Relaxed structures: P-3m1 Mg3Sb2(0001) on Fd-3m Si(111)

3 cells of Mg3Sb2(0001) on 4 of Si(111), with [01-10] along [10-1]; the film is strained by −2.7% and −2.7% in the plane and +1.7% along its normal. The learned potential PET-MAD placed the film on the substrate, for up to three pairs of terminations. DFT then relaxed up to 6 Å on each side of the interface, with the rest of the substrate held and the rest of the film rigid, and the same atoms of each slab alone.

The strained slab of P-3m1 Mg3Sb2(0001) alone (36 Mg and 24 Sb atoms), relaxed in r2SCAN+rVV10:
60
Lattice="7.6806 0 0 -3.8403 6.6516 0 0 0 40.32" pbc="T T F"
Mg 1.277 2.201 6.634
Mg 5.118 4.418 6.634
Mg 1.277 6.635 6.634
Sb 3.838 2.2 7.456
Sb -0.002 4.418 7.456
Sb 3.838 6.635 7.456
Mg 6.401 2.199 9.186
Mg 2.561 4.416 9.186
Mg -1.28 6.633 9.186
Sb 1.281 2.199 10.836
Sb 5.122 4.416 10.836
Sb 1.281 6.633 10.836
Mg 3.842 2.199 11.89
Mg 0.002 4.417 11.89
Mg 3.842 6.634 11.89
Mg 1.281 2.197 13.776
Mg 5.121 4.414 13.776
Mg 1.281 6.631 13.776
Sb 3.841 2.199 14.833
Sb 0.001 4.416 14.833
Sb 3.841 6.633 14.833
Mg 6.403 2.198 16.498
Mg 2.563 4.415 16.498
Mg -1.277 6.633 16.498
Sb 1.282 2.199 18.159
Sb 5.122 4.416 18.159
Sb 1.282 6.633 18.159
Mg 3.842 2.199 19.218
Mg 0.002 4.417 19.218
Mg 3.842 6.634 19.218
Mg 1.281 2.197 21.103
Mg 5.121 4.414 21.103
Mg 1.281 6.631 21.103
Sb 3.841 2.199 22.161
Sb 0.001 4.416 22.161
Sb 3.841 6.633 22.161
Mg 6.403 2.198 23.825
Mg 2.563 4.415 23.825
Mg -1.277 6.633 23.825
Sb 1.282 2.199 25.486
Sb 5.122 4.416 25.486
Sb 1.282 6.633 25.486
Mg 3.842 2.199 26.545
Mg 0.002 4.417 26.545
Mg 3.842 6.634 26.545
Mg 1.281 2.197 28.431
Mg 5.121 4.414 28.431
Mg 1.281 6.631 28.431
Sb 3.842 2.198 29.49
Sb 0.001 4.415 29.49
Sb 3.842 6.632 29.49
Mg 6.408 2.198 31.107
Mg 2.568 4.415 31.107
Mg -1.272 6.633 31.107
Sb 1.282 2.201 32.834
Sb 5.122 4.419 32.834
Sb 1.282 6.636 32.834
Mg 3.841 2.203 33.688
Mg 0.001 4.42 33.688
Mg 3.841 6.637 33.688
